Relaxed crystal structures

La2Cu3In5 (Ibam), relaxed in r2SCAN:
{"group": "Ibam", "cell": {"a": 11.037, "b": 12.828, "c": 6.414}, "sites": [["La", "8j", 0.2492, 0.369, 0], ["Cu", "4a", 0, 0, 0.25], ["Cu", "8j", 0.1273, 0.6252, 0], ["In", "4b", 0.5, 0, 0.25], ["In", "8g", 0, 0.2523, 0.25], ["In", "8j", 0.143, 0.1066, 0]]}

LaScCu2Si2 (P-3m1), relaxed in r2SCAN:
{"group": "P-3m1", "cell": {"a": 4.153, "c": 7.378}, "sites": [["La", "1a", 0, 0, 0], ["Sc", "1b", 0, 0, 0.5], ["Cu", "2d", "1/3", "2/3", 0.3136], ["Si", "2d", "1/3", "2/3", 0.7158]]}

Sr3LaMg4 (P4/mmm), relaxed in r2SCAN:
{"group": "P4/mmm", "cell": {"a": 4.142, "c": 16.576}, "sites": [["Sr", "1a", 0, 0, 0], ["Sr", "2g", 0, 0, 0.2565], ["La", "1b", 0, 0, 0.5], ["Mg", "2h", 0.5, 0.5, 0.1265], ["Mg", "2h", 0.5, 0.5, 0.3875]]}
